Relaxed structures from a DFT study of Si on Mo's site in free-standing monolayer 2H-MoS2

They can include metastable forms and reference structures, such as a clean host or a free molecule. Learned potentials proposed many of the starting structures, and made any amorphous part.

A slab (Mo35S72Si, net moment 2 μB), relaxed in HSE06:
108
Lattice="18.902 0 0 -9.451 16.3696 0 0 0 19" pbc="T T F"
S 3.186 1.839 7.945
S -1.569 4.573 7.933
S 1.589 4.558 7.941
S 3.152 7.281 7.948
S 12.603 7.277 7.95
S -1.575 10.004 7.949
S 1.571 10.002 7.949
S -6.275 12.724 7.935
S -0.004 12.728 7.949
S 6.264 12.706 7.934
S 4.685 15.441 7.934
S -4.709 15.466 7.942
S -1.569 15.458 7.948
S 1.564 15.456 7.95
S 0.007 1.774 8.02
S 6.319 1.82 7.953
S 9.455 1.82 7.95
S 12.597 1.818 7.95
S 15.755 1.815 7.965
S 11.029 4.549 7.952
S 14.177 4.549 7.951
S 4.736 4.562 7.952
S 7.883 4.551 7.951
S -3.15 7.279 7.951
S 0.004 7.278 7.953
S 6.304 7.278 7.95
S 9.454 7.277 7.953
S -4.722 10.003 7.952
S 4.717 9.996 7.95
S 7.873 10 7.951
S 11.028 10.003 7.952
S -3.146 12.733 7.954
S 3.135 12.723 7.952
S 9.45 12.736 7.966
S -7.91 15.487 8.02
S 7.871 15.456 8.022
Si 0.05 0.029 9.498
Mo 3.214 0.043 9.499
Mo 9.449 0 9.499
Mo 4.748 2.741 9.499
Mo 7.887 2.732 9.499
Mo 11.028 2.728 9.499
Mo 14.168 2.731 9.499
Mo -1.592 2.801 9.499
Mo 1.645 2.761 9.498
Mo -3.145 5.461 9.498
Mo 0.006 5.457 9.498
Mo 3.152 5.472 9.499
Mo 6.31 5.464 9.499
Mo 9.456 5.459 9.499
Mo 12.605 5.461 9.499
Mo -4.725 8.185 9.499
Mo -1.574 8.188 9.499
Mo 1.578 8.188 9.499
Mo 4.724 8.183 9.499
Mo 7.876 8.186 9.5
Mo 11.032 8.186 9.5
Mo -6.294 10.915 9.5
Mo -3.147 10.912 9.499
Mo -0.003 10.911 9.499
Mo 3.142 10.906 9.499
Mo 6.288 10.903 9.5
Mo 9.449 10.905 9.5
Mo -7.821 13.59 9.5
Mo -4.723 13.646 9.5
Mo -1.571 13.642 9.499
Mo 1.565 13.637 9.499
Mo 4.708 13.631 9.5
Mo 7.808 13.575 9.501
Mo 6.21 16.343 9.5
Mo -3.136 16.363 9.499
Mo 3.136 16.363 9.499
S 0.007 1.774 10.977
S 6.318 1.82 11.045
S 9.455 1.82 11.048
S 12.597 1.818 11.048
S 15.755 1.816 11.034
S 11.03 4.549 11.046
S 14.177 4.549 11.047
S 4.736 4.562 11.045
S 7.883 4.551 11.047
S -3.149 7.279 11.046
S 0.004 7.278 11.044
S 6.303 7.278 11.048
S 9.454 7.277 11.046
S 12.604 7.276 11.049
S -4.722 10.002 11.047
S -1.575 10.003 11.049
S 1.57 10.001 11.049
S 4.717 9.995 11.049
S 7.873 10 11.049
S 11.029 10.003 11.048
S -3.146 12.733 11.045
S -0.004 12.728 11.049
S 3.134 12.722 11.047
S 9.45 12.736 11.035
S -7.911 15.489 10.978
S 1.564 15.457 11.049
S 7.87 15.456 10.979
S 3.186 1.839 11.052
S -1.569 4.573 11.063
S 1.589 4.558 11.055
S 3.152 7.281 11.05
S -6.275 12.724 11.065
S 6.264 12.706 11.067
S 4.685 15.441 11.066
S -4.709 15.466 11.057
S -1.569 15.458 11.051

A slab (Mo35S72Si), relaxed in HSE06:
108
Lattice="18.902 0 0 -9.451 16.3696 0 0 0 19" pbc="T T F"
S 4.625 15.414 7.831
S 7.732 15.355 7.777
S 9.446 1.817 7.932
S 12.6 1.818 7.893
S 15.822 1.856 7.884
S 7.879 4.543 7.943
S 11.035 4.547 7.924
S 14.195 4.553 7.918
S -3.143 7.287 7.943
S 6.302 7.264 7.938
S 9.462 7.267 7.929
S 12.613 7.276 7.93
S -4.726 10.016 7.948
S -1.585 10.01 7.946
S 1.559 9.995 7.935
S 4.708 9.978 7.913
S 7.881 9.979 7.918
S 11.049 9.995 7.942
S -0.027 12.73 7.934
S 3.113 12.704 7.896
S 6.273 12.666 7.858
S 9.502 12.692 7.924
S 1.545 15.455 7.916
S 3.159 1.828 8.028
S 6.296 1.821 7.974
S 1.6 4.539 7.998
S 4.729 4.547 7.976
S -1.54 4.595 7.952
S 0.01 7.279 7.962
S 3.15 7.271 7.952
S -6.322 12.762 7.989
S -3.179 12.75 7.97
S -4.783 15.486 8.005
S -1.602 15.464 7.952
S 0.005 1.789 8.173
S -8.132 15.548 8.222
Mo 6.264 16.279 9.284
Mo 14.188 2.709 9.433
Mo 6.282 10.891 9.448
Mo 4.705 13.621 9.413
Mo 7.876 13.551 9.389
Mo 3.148 16.367 9.44
Mo 6.298 0.001 9.523
Mo 9.448 0 9.481
Mo 4.752 2.746 9.545
Mo 7.893 2.73 9.497
Mo 11.041 2.72 9.464
Mo -1.569 2.841 9.529
Mo -3.141 5.466 9.489
Mo 0.016 5.478 9.529
Mo 3.166 5.483 9.527
Mo 6.316 5.461 9.499
Mo 9.464 5.452 9.478
Mo 12.617 5.451 9.471
Mo -4.724 8.188 9.487
Mo -1.573 8.196 9.499
Mo 1.581 8.195 9.5
Mo 4.727 8.187 9.484
Mo 7.882 8.174 9.474
Mo 11.037 8.173 9.481
Mo -6.292 10.913 9.506
Mo -3.154 10.917 9.502
Mo -0.006 10.917 9.488
Mo 3.144 10.907 9.465
Mo 9.452 10.886 9.477
Mo -1.581 13.646 9.499
Mo 1.566 13.635 9.463
Mo -4.744 13.656 9.537
Mo 3.171 0.049 9.606
Mo 1.657 2.787 9.609
Mo 10.993 13.582 9.567
Si 0.339 0.236 9.902
S 7.999 15.497 10.751
S 15.782 1.749 10.935
S 4.771 15.442 10.944
S 9.479 1.817 11.029
S 12.628 1.805 10.996
S 11.045 4.537 11.017
S 14.181 4.512 11.009
S 7.901 4.552 11.04
S -3.157 7.285 11.038
S 6.313 7.287 11.034
S 9.459 7.269 11.026
S 12.608 7.261 11.029
S -4.722 9.996 11.048
S -1.574 10.013 11.046
S 1.58 10.021 11.034
S 4.724 10.013 11.019
S 7.859 9.992 11.011
S 11.025 9.984 11.034
S 0.007 12.737 11.032
S 3.158 12.735 10.997
S 6.291 12.73 10.969
S 9.387 12.684 11.034
S -1.56 15.461 11.049
S 1.592 15.457 11.007
S 6.343 1.826 11.068
S 3.223 1.858 11.143
S -1.586 4.619 11.081
S 1.61 4.622 11.113
S 4.759 4.581 11.072
S 0.005 7.31 11.058
S 3.166 7.31 11.056
S -6.299 12.704 11.088
S -3.147 12.733 11.056
S -4.7 15.465 11.104
S -0.002 1.973 11.202
S -7.836 15.428 11.223

A slab (Mo35S72Si), relaxed in HSE06:
108
Lattice="18.902 0 0 -9.451 16.3696 0 0 0 19" pbc="T T F"
S 7.701 15.36 7.777
S 12.591 1.826 7.941
S 15.778 1.86 7.941
S 4.705 9.977 7.948
S 7.877 9.991 7.941
S 3.105 12.706 7.93
S 6.233 12.664 7.874
S 9.5 12.734 7.942
S 4.633 15.435 7.874
S 1.541 15.455 7.949
S 6.301 1.82 8.006
S 9.443 1.821 7.969
S 1.583 4.517 8.028
S 4.727 4.546 8.006
S 7.876 4.547 7.977
S -1.551 4.559 7.996
S 11.029 4.553 7.962
S 14.186 4.562 7.963
S -3.143 7.278 7.979
S 0.005 7.262 7.998
S 3.144 7.261 7.984
S 6.299 7.267 7.969
S 9.457 7.275 7.962
S 12.609 7.28 7.965
S -4.719 10.009 7.98
S -1.581 10 7.98
S 1.558 9.988 7.968
S 11.044 10.004 7.964
S -6.278 12.747 7.997
S -3.16 12.742 7.999
S -0.023 12.725 7.968
S -4.747 15.482 8.029
S -1.591 15.462 7.985
S 3.164 1.826 8.054
S -0.021 1.683 8.212
S -8.002 15.508 8.21
Mo 4.698 13.625 9.443
Mo 7.812 13.597 9.365
Mo 6.23 16.336 9.365
Mo 9.449 0 9.518
Mo 7.889 2.734 9.532
Mo 11.029 2.729 9.504
Mo 14.17 2.727 9.49
Mo -3.146 5.465 9.53
Mo 6.312 5.465 9.532
Mo 9.457 5.46 9.514
Mo 12.606 5.46 9.511
Mo -4.724 8.185 9.522
Mo -1.575 8.187 9.533
Mo 1.578 8.186 9.532
Mo 4.724 8.183 9.517
Mo 7.878 8.187 9.504
Mo 11.031 8.187 9.511
Mo -6.292 10.912 9.531
Mo -3.148 10.912 9.534
Mo -0.005 10.91 9.522
Mo 3.14 10.905 9.498
Mo 6.286 10.899 9.478
Mo 9.447 10.908 9.491
Mo -1.573 13.643 9.533
Mo 1.563 13.636 9.499
Mo 3.131 16.363 9.479
Mo 3.209 0.042 9.63
Mo 6.314 -0.001 9.556
Mo 4.753 2.744 9.574
Mo -1.599 2.8 9.58
Mo 1.641 2.759 9.63
Mo 0.009 5.457 9.563
Mo 3.156 5.468 9.555
Mo -7.826 13.585 9.582
Mo -4.721 13.648 9.565
Si 0.359 0.205 9.867
S 7.992 15.527 10.764
S 12.604 1.807 11.039
S 15.73 1.757 11.009
S 4.725 10.013 11.048
S 7.867 10.012 11.039
S 3.155 12.734 11.03
S 9.387 12.744 11.01
S 6.292 12.752 10.989
S 4.739 15.442 10.989
S 1.583 15.454 11.048
S 6.342 1.827 11.101
S 9.471 1.82 11.066
S 11.033 4.546 11.056
S 14.17 4.534 11.057
S -1.591 4.594 11.121
S 1.6 4.592 11.138
S 4.753 4.579 11.101
S 7.895 4.558 11.074
S -3.157 7.282 11.076
S 0.003 7.293 11.089
S 3.161 7.297 11.085
S 6.312 7.292 11.066
S 9.454 7.282 11.056
S 12.599 7.274 11.063
S -4.723 9.994 11.076
S -1.572 10.005 11.079
S 1.579 10.013 11.067
S 11.011 10.004 11.057
S -6.268 12.694 11.122
S -3.133 12.726 11.09
S 0.01 12.73 11.067
S -4.675 15.459 11.138
S -1.552 15.458 11.086
S -0.001 1.905 11.221
S 3.218 1.858 11.166
S -7.8 15.414 11.223

A slab (Mo35S72Si, charge +2, net moment 2 μB), relaxed in HSE06:
108
Lattice="18.902 0 0 -9.451 16.3696 0 0 0 19" pbc="T T F"
S 6.314 1.822 7.949
S 9.453 1.819 7.946
S 12.602 1.824 7.948
S 7.882 4.548 7.949
S 14.172 4.544 7.948
S -1.572 4.593 7.926
S 1.591 4.582 7.933
S 4.738 4.556 7.949
S 3.158 7.284 7.948
S 6.306 7.272 7.948
S 9.454 7.269 7.949
S 12.602 7.273 7.946
S -1.576 10.006 7.948
S 1.575 10.004 7.949
S 4.722 9.993 7.948
S 7.874 9.988 7.949
S 11.03 9.99 7.949
S -6.286 12.718 7.937
S -0.002 12.731 7.948
S 6.278 12.7 7.933
S 4.688 15.434 7.926
S -4.706 15.454 7.937
S -0.002 1.821 8.013
S 3.165 1.829 7.957
S 15.775 1.805 7.965
S 11.028 4.546 7.953
S -3.153 7.277 7.953
S 0.003 7.287 7.953
S -4.724 9.998 7.95
S -3.147 12.73 7.954
S 3.141 12.723 7.953
S 9.449 12.714 7.957
S -7.922 15.487 8.013
S -1.57 15.462 7.95
S 1.572 15.461 7.953
S 7.873 15.461 8.015
Mo 3.217 -0.001 9.5
Mo 6.306 0 9.5
Mo 9.452 0.006 9.5
Mo 12.607 0.002 9.5
Si 18.899 0.001 9.498
Mo 4.744 2.738 9.5
Mo 7.886 2.729 9.5
Mo 11.026 2.721 9.5
Mo 14.176 2.729 9.5
Mo -1.591 2.842 9.5
Mo 1.619 2.81 9.499
Mo 15.752 5.45 9.5
Mo 0.005 5.461 9.5
Mo 3.159 5.47 9.5
Mo 6.308 5.459 9.5
Mo 9.454 5.455 9.5
Mo 12.607 5.46 9.5
Mo -1.576 8.192 9.5
Mo 1.581 8.188 9.5
Mo 4.73 8.182 9.5
Mo 7.877 8.177 9.5
Mo 11.031 8.175 9.5
Mo 14.172 8.181 9.5
Mo -6.298 10.908 9.5
Mo -3.15 10.909 9.5
Mo -0.001 10.913 9.5
Mo 3.15 10.906 9.5
Mo 6.293 10.898 9.5
Mo 9.451 10.892 9.5
Mo -7.842 13.583 9.5
Mo -4.728 13.642 9.5
Mo -1.571 13.643 9.5
Mo 1.569 13.638 9.5
Mo 4.724 13.634 9.5
Mo 7.827 13.562 9.5
Mo 6.194 16.326 9.501
S -0.002 1.82 10.984
S 3.165 1.829 11.042
S 15.775 1.805 11.035
S 11.028 4.546 11.048
S -3.153 7.277 11.047
S 0.003 7.287 11.046
S -4.724 9.998 11.05
S -3.147 12.73 11.046
S 3.141 12.723 11.047
S 9.449 12.714 11.042
S -7.922 15.487 10.986
S -1.57 15.462 11.05
S 1.572 15.461 11.047
S 7.873 15.46 10.985
S 6.314 1.822 11.051
S 9.453 1.819 11.054
S 12.602 1.824 11.053
S 7.882 4.548 11.05
S 14.172 4.544 11.052
S -1.572 4.592 11.074
S 1.591 4.582 11.067
S 4.738 4.556 11.051
S 3.158 7.283 11.052
S 6.306 7.272 11.052
S 9.454 7.269 11.05
S 12.602 7.273 11.054
S -1.576 10.006 11.052
S 1.575 10.004 11.05
S 4.722 9.993 11.052
S 7.874 9.988 11.051
S 11.03 9.99 11.051
S -6.286 12.718 11.063
S -0.002 12.731 11.052
S 6.278 12.7 11.067
S 4.687 15.434 11.074
S -4.706 15.454 11.063

A slab (Mo35S72Si, charge -1, net moment 1 μB), relaxed in r2SCAN+rVV10:
108
Lattice="19.0338 0 0 -9.5169 16.4837 0 0 0 19" pbc="T T F"
S 7.772 15.477 7.769
S 12.684 1.834 7.937
S 15.9 1.873 7.931
S 4.739 10.048 7.944
S 7.933 10.056 7.946
S 3.132 12.795 7.925
S 6.305 12.76 7.878
S 9.57 12.797 7.942
S 4.669 15.537 7.868
S 1.554 15.562 7.947
S 6.338 1.83 8.01
S 9.508 1.83 7.97
S -1.56 4.605 7.989
S 1.595 4.564 8.024
S 4.756 4.575 8.009
S 7.929 4.575 7.98
S 11.107 4.581 7.962
S 14.29 4.592 7.96
S -3.165 7.336 7.977
S 0.005 7.322 7.996
S 3.166 7.316 7.984
S 6.342 7.315 7.971
S 9.524 7.322 7.964
S 12.699 7.329 7.967
S -4.753 10.081 7.979
S -1.593 10.075 7.979
S 1.569 10.061 7.966
S 11.124 10.07 7.971
S -6.341 12.839 8.007
S -3.189 12.832 8
S -0.024 12.815 7.966
S -4.791 15.583 8.028
S -1.607 15.568 7.986
S 3.178 1.836 8.058
S -0.01 1.737 8.205
S -8.095 15.622 8.219
Mo 6.297 16.437 9.349
Mo 4.737 13.719 9.446
Mo 7.916 13.674 9.392
Mo 7.942 2.748 9.541
Mo 11.11 2.743 9.51
Mo 14.278 2.739 9.489
Mo -3.165 5.51 9.534
Mo 6.353 5.5 9.542
Mo 9.524 5.494 9.523
Mo 12.698 5.494 9.517
Mo -4.755 8.246 9.53
Mo -1.585 8.25 9.54
Mo 1.588 8.249 9.539
Mo 4.756 8.243 9.524
Mo 7.932 8.238 9.513
Mo 11.11 8.238 9.522
Mo -6.329 10.988 9.542
Mo -3.171 10.989 9.542
Mo -0.005 10.989 9.528
Mo 3.163 10.982 9.503
Mo 6.324 10.975 9.484
Mo 9.514 10.977 9.506
Mo -1.587 13.736 9.541
Mo 1.576 13.729 9.503
Mo -0.003 16.48 9.524
Mo 3.159 16.473 9.482
Mo 3.218 0.027 9.635
Mo -1.61 2.834 9.579
Mo 1.645 2.799 9.636
Mo 4.779 2.76 9.584
Mo 0.01 5.508 9.569
Mo 3.177 5.512 9.565
Mo -4.761 13.743 9.574
Mo 11.103 13.667 9.59
Mo -3.168 16.479 9.565
Si 0.367 0.231 9.86
S 8.084 15.639 10.746
S 12.702 1.815 11.048
S 15.855 1.759 11.009
S 3.182 12.824 11.04
S 6.344 12.839 11
S 4.792 15.549 10.993
S 6.379 1.835 11.118
S 9.539 1.828 11.081
S -1.602 4.635 11.133
S 4.781 4.608 11.119
S 7.948 4.585 11.09
S 11.115 4.572 11.07
S 14.277 4.559 11.066
S -3.178 7.337 11.091
S 6.353 7.341 11.082
S 9.52 7.328 11.074
S 12.691 7.32 11.078
S 0.003 7.353 11.105
S 3.182 7.354 11.101
S -4.754 10.065 11.096
S -1.582 10.079 11.094
S 1.591 10.088 11.081
S 4.756 10.087 11.063
S 7.914 10.075 11.053
S 11.096 10.068 11.076
S -6.332 12.787 11.133
S -3.161 12.815 11.106
S 0.011 12.821 11.081
S 9.449 12.803 11.054
S -1.567 15.564 11.1
S 1.6 15.56 11.059
S -0.003 1.935 11.228
S 3.227 1.863 11.178
S 1.608 4.636 11.156
S -7.881 15.53 11.231
S -4.72 15.563 11.154

A slab (Mo35S72Si, charge -1, net moment 1 μB), relaxed in r2SCAN+rVV10:
108
Lattice="19.0338 0 0 -9.5169 16.4837 0 0 0 19" pbc="T T F"
S 3.193 1.845 7.944
S 6.355 1.828 7.947
S 9.521 1.828 7.944
S 12.693 1.827 7.945
S -1.579 4.62 7.924
S 1.596 4.604 7.931
S 4.762 4.589 7.947
S 7.935 4.578 7.946
S 11.108 4.576 7.947
S 14.282 4.578 7.945
S -3.171 7.335 7.944
S 0.003 7.339 7.945
S 3.173 7.337 7.94
S 6.345 7.326 7.945
S 9.52 7.323 7.946
S 12.694 7.324 7.944
S -4.754 10.074 7.942
S -1.586 10.078 7.941
S 1.582 10.076 7.942
S 4.75 10.068 7.941
S 7.924 10.065 7.948
S 11.111 10.067 7.948
S -6.339 12.816 7.936
S -3.173 12.821 7.947
S -0.003 12.819 7.941
S 3.164 12.811 7.946
S 6.329 12.799 7.934
S 9.516 12.796 7.944
S 4.728 15.542 7.925
S -4.75 15.565 7.934
S -1.584 15.564 7.942
S 1.58 15.562 7.944
S 0.004 1.813 8.02
S 15.88 1.822 7.964
S -7.991 15.603 8.022
S 7.951 15.575 8.021
Mo 3.227 0.025 9.5
Mo 7.938 2.745 9.5
Mo 11.108 2.741 9.5
Mo 14.277 2.746 9.5
Mo -1.593 2.842 9.5
Mo 1.647 2.803 9.5
Mo 4.772 2.755 9.5
Mo -3.165 5.507 9.5
Mo 0.006 5.509 9.5
Mo 3.17 5.516 9.5
Mo 6.349 5.497 9.5
Mo 9.521 5.492 9.5
Mo 12.696 5.494 9.5
Mo -4.756 8.245 9.5
Mo 4.756 8.243 9.5
Mo 7.93 8.236 9.501
Mo 11.108 8.236 9.501
Mo -1.585 8.251 9.499
Mo 1.589 8.25 9.499
Mo -6.331 10.989 9.501
Mo -3.17 10.988 9.5
Mo -0.002 10.99 9.499
Mo 3.166 10.982 9.5
Mo 6.325 10.98 9.501
Mo 9.517 10.974 9.502
Mo -4.761 13.739 9.5
Mo -1.583 13.735 9.5
Mo 1.579 13.731 9.5
Mo 4.749 13.725 9.501
Mo 7.916 13.656 9.501
Mo 11.106 13.676 9.502
Mo 6.262 16.442 9.501
Si -9.501 16.475 9.498
Mo -3.165 16.472 9.5
Mo -0.001 16.48 9.5
Mo 3.166 16.472 9.5
S 0.005 1.814 10.98
S 15.879 1.822 11.037
S -7.991 15.605 10.979
S 7.953 15.577 10.978
S 3.193 1.845 11.056
S 6.354 1.828 11.053
S 9.521 1.828 11.056
S 12.693 1.827 11.055
S -1.579 4.62 11.076
S 1.596 4.604 11.068
S 4.762 4.589 11.053
S 7.934 4.577 11.055
S 11.109 4.575 11.054
S 14.282 4.578 11.055
S -3.171 7.336 11.056
S 0.003 7.339 11.054
S 3.173 7.336 11.059
S 6.345 7.325 11.056
S 9.52 7.323 11.055
S 12.694 7.324 11.056
S -4.753 10.074 11.058
S -1.586 10.077 11.058
S 1.582 10.076 11.057
S 4.749 10.067 11.06
S 7.923 10.064 11.055
S 11.111 10.067 11.054
S -6.338 12.816 11.066
S -3.172 12.821 11.052
S -0.003 12.818 11.058
S 3.163 12.811 11.055
S 6.329 12.8 11.069
S 9.515 12.796 11.059
S 4.728 15.542 11.076
S -4.75 15.566 11.066
S -1.584 15.564 11.057
S 1.579 15.562 11.056

A slab (Mo35S72Si, charge -1, net moment 1 μB), relaxed in HSE06:
108
Lattice="18.902 0 0 -9.451 16.3696 0 0 0 19" pbc="T T F"
S 7.731 15.381 7.804
S 12.597 1.82 7.941
S 15.789 1.853 7.939
S 4.707 9.982 7.944
S 7.877 9.986 7.947
S 3.114 12.709 7.93
S 6.266 12.678 7.887
S 9.499 12.705 7.947
S 4.639 15.427 7.877
S 1.546 15.454 7.949
S 3.159 1.825 8.046
S 6.297 1.818 8.001
S 9.445 1.817 7.967
S 1.585 4.539 8.015
S 4.725 4.546 8.001
S 7.876 4.544 7.975
S 11.032 4.548 7.962
S -1.552 4.579 7.983
S 14.191 4.559 7.961
S -3.144 7.287 7.975
S 0.004 7.275 7.991
S 3.145 7.27 7.979
S 6.299 7.266 7.967
S 9.459 7.271 7.962
S 12.611 7.277 7.966
S -4.72 10.011 7.977
S -1.582 10.006 7.976
S 1.559 9.995 7.964
S 11.047 9.998 7.97
S -6.301 12.748 8.003
S -3.167 12.743 7.996
S -0.022 12.728 7.965
S -4.754 15.474 8.018
S -1.593 15.46 7.982
S -0.008 1.733 8.196
S -8.04 15.515 8.209
Mo 4.705 13.625 9.447
Mo 7.865 13.571 9.403
Mo 6.246 16.318 9.358
Mo 7.888 2.729 9.528
Mo 11.033 2.724 9.502
Mo 14.178 2.722 9.485
Mo -3.143 5.474 9.525
Mo 3.155 5.477 9.549
Mo 6.309 5.462 9.528
Mo 9.459 5.455 9.512
Mo 12.611 5.455 9.509
Mo -4.722 8.189 9.52
Mo -1.574 8.195 9.529
Mo 1.578 8.194 9.527
Mo 4.724 8.187 9.513
Mo 7.878 8.179 9.504
Mo 11.033 8.179 9.512
Mo -6.285 10.911 9.532
Mo -3.15 10.913 9.531
Mo -0.005 10.915 9.518
Mo 3.141 10.906 9.495
Mo 6.28 10.898 9.478
Mo 9.449 10.897 9.5
Mo -1.576 13.642 9.529
Mo 1.565 13.635 9.497
Mo -3.145 16.365 9.549
Mo -0.003 16.367 9.515
Mo 3.137 16.359 9.479
Mo 3.199 0.03 9.614
Mo 4.748 2.742 9.565
Mo -1.595 2.825 9.569
Mo 1.64 2.784 9.615
Mo 0.009 5.472 9.556
Mo -4.73 13.648 9.56
Mo 11.023 13.571 9.578
Si 0.32 0.206 9.833
S 8.007 15.517 10.766
S 15.747 1.749 10.996
S 12.613 1.804 11.036
S 4.723 10.014 11.047
S 7.859 10.001 11.038
S 3.157 12.734 11.028
S 6.297 12.741 10.994
S 9.388 12.706 11.043
S 4.749 15.439 10.99
S 1.585 15.453 11.045
S 3.206 1.85 11.147
S 6.334 1.823 11.093
S 9.471 1.816 11.062
S 11.037 4.541 11.053
S 14.179 4.529 11.051
S -1.589 4.609 11.117
S 1.599 4.606 11.131
S 4.748 4.576 11.094
S 7.892 4.553 11.069
S -3.155 7.288 11.073
S 0.004 7.303 11.084
S 3.16 7.303 11.08
S 6.308 7.288 11.062
S 9.454 7.276 11.056
S 12.604 7.269 11.061
S -4.72 9.997 11.077
S -1.572 10.011 11.076
S 1.579 10.018 11.063
S 11.022 9.995 11.059
S -6.288 12.701 11.113
S -3.141 12.728 11.085
S 0.008 12.733 11.064
S -4.689 15.457 11.129
S -1.558 15.457 11.08
S 0.001 1.922 11.193
S -7.832 15.428 11.196

A slab (Mo35S72Si, charge -1, net moment 1 μB), relaxed in HSE06:
108
Lattice="18.902 0 0 -9.451 16.3696 0 0 0 19" pbc="T T F"
S -1.569 4.59 7.932
S 1.587 4.573 7.941
S 3.151 7.287 7.948
S 4.715 9.998 7.949
S -6.297 12.727 7.944
S 6.284 12.709 7.941
S 4.691 15.434 7.932
S -4.719 15.46 7.943
S 0.006 1.803 8.029
S 3.174 1.833 7.952
S 6.311 1.816 7.955
S 9.455 1.816 7.952
S 12.604 1.815 7.953
S 15.768 1.81 7.972
S 7.88 4.547 7.953
S 11.031 4.545 7.955
S 14.182 4.547 7.953
S 4.73 4.559 7.955
S -3.15 7.286 7.952
S 0.003 7.289 7.953
S 6.301 7.276 7.953
S 9.453 7.273 7.954
S 12.605 7.274 7.952
S -4.721 10.005 7.951
S -1.576 10.009 7.95
S 1.57 10.007 7.95
S 7.867 9.994 7.955
S 11.034 9.996 7.956
S -3.154 12.734 7.956
S -0.005 12.73 7.95
S 3.14 12.723 7.954
S 9.45 12.704 7.952
S -7.938 15.496 8.029
S -1.574 15.456 7.951
S 1.567 15.455 7.952
S 7.892 15.463 8.029
Mo 3.205 0.031 9.501
Mo 4.74 2.738 9.5
Mo 7.884 2.727 9.5
Mo 11.03 2.723 9.5
Mo 14.175 2.729 9.5
Mo -1.583 2.823 9.5
Mo 1.64 2.781 9.5
Mo -3.145 5.47 9.5
Mo 0.004 5.472 9.5
Mo 3.15 5.48 9.5
Mo 6.305 5.46 9.5
Mo 9.455 5.454 9.5
Mo 12.608 5.456 9.5
Mo -4.724 8.189 9.5
Mo -1.574 8.195 9.5
Mo 1.577 8.194 9.5
Mo 4.722 8.187 9.5
Mo 7.875 8.179 9.5
Mo 11.031 8.178 9.5
Mo -6.287 10.913 9.501
Mo -3.149 10.912 9.5
Mo -0.003 10.915 9.5
Mo 3.143 10.907 9.5
Mo 6.28 10.902 9.5
Mo 9.449 10.895 9.501
Mo -4.731 13.645 9.501
Mo -1.574 13.641 9.5
Mo 1.567 13.636 9.5
Mo 4.714 13.63 9.5
Mo 7.862 13.559 9.501
Mo 11.026 13.579 9.501
Mo 6.215 16.329 9.5
Si -9.433 16.36 9.5
Mo -3.143 16.358 9.5
Mo -0.002 16.366 9.5
Mo 3.142 16.359 9.5
S 0.005 1.804 10.971
S 3.174 1.834 11.049
S 6.312 1.816 11.045
S 9.455 1.816 11.048
S 12.604 1.815 11.047
S 15.768 1.81 11.028
S 7.88 4.547 11.047
S 11.031 4.545 11.045
S 14.182 4.547 11.047
S 4.73 4.56 11.045
S -3.15 7.286 11.048
S 0.003 7.289 11.046
S 6.3 7.275 11.048
S 9.453 7.272 11.047
S 12.606 7.274 11.048
S -4.721 10.004 11.05
S -1.576 10.008 11.05
S 1.57 10.007 11.05
S 7.867 9.993 11.046
S 11.034 9.996 11.045
S -3.153 12.734 11.044
S -0.004 12.73 11.05
S 3.14 12.723 11.047
S 9.45 12.704 11.05
S -7.938 15.497 10.972
S -1.573 15.456 11.05
S 1.567 15.455 11.048
S 7.892 15.464 10.971
S -1.569 4.59 11.068
S 1.587 4.573 11.059
S 3.15 7.287 11.051
S 4.715 9.998 11.052
S -6.297 12.727 11.058
S 6.284 12.709 11.059
S 4.691 15.434 11.068
S -4.718 15.46 11.058
